Trigonal RbNa2Au3BiAs from first principles

This crystal was derived from RbNa2Au3Bi2 (R-3m; itself a constructed crystal) by replacing 50% of the Bi by Sb in an ordered pattern, then replacing Sb by As.

Structure relaxed by HSE06 in the program VASP. Relaxed separately: r2SCAN (VASP) and the machine-learned potential SevenNet-0.

Computing times, on virtual CPUs of a shared Intel Xeon server
Method | k-points | One run
HSE06 (VASP) | 3×3×3 | 4.7 min on 8 CPUs
r2SCAN (VASP) | 6×6×6 | 3.1 min on 2 CPUs
SCAN (VASP) | 6×6×6 | 10 min on 1 CPU
ωB97X (VASP) | 3×3×3 | 5.3 min on 8 CPUs
SevenNet-0 | n/a | under 1 s on 1 CPU
One run is the wall time to compute the 8-atom cell from scratch, at fixed geometry with those k-points, plus any analysis of its bands, orbitals and charges, which differs between methods. Semilocal runs correct the energies, forces and stresses of HSE06 (VASP) for a coarse k-mesh, and a single run's time leaves them out.

Spin-orbit coupling is left out of the properties listed below, though the crystal holds Bi. The HSE06 k-mesh is coarse, which can put its gap about 0.05 eV off.

data_RbNa2Au3BiAs
_symmetry_space_group_name_H-M 'R3m'
_symmetry_Int_Tables_number 160
_cell_length_a 5.961
_cell_length_b 5.961
_cell_length_c 21.072
_cell_angle_alpha 90
_cell_angle_beta 90
_cell_angle_gamma 120
loop_
_atom_site_label
_atom_site_fract_x
_atom_site_fract_y
_atom_site_fract_z
Na1 0 0 0.415
Na2 0 0 0.5744
Rb1 0 0 0.9961
Au1 0.3334 0.1667 0.1729
As1 0 0 0.2601
Bi1 0 0 0.7358

Property | HSE06 | r2SCAN | SevenNet-0
Band gap (eV) | 0.78 | 0.46 | n/a
Formation energy (eV/atom) | −0.418 | −0.454 | −0.394
Volume per atom (Å³) | 27.02 | 26.45 | 28.14
Bulk modulus (GPa) | n/a | n/a | 17
Harmonic-mean hole mass (m_e) | n/a | 0.15 | n/a

ωB97X typically makes a semiconductor's gap 4.2 eV too wide. The hybrid ωB97X in the program VASP disagrees on the band gap, giving 4.42 eV. Local-orbital LDA in the program SIESTA disagrees on the band gap, giving 0.00 eV. mBEEF in the program VASP has no result, as its relaxation didn't settle in 14 steps.

At 0 K, SevenNet-0 finds no imaginary vibration in a supercell of 64 atoms.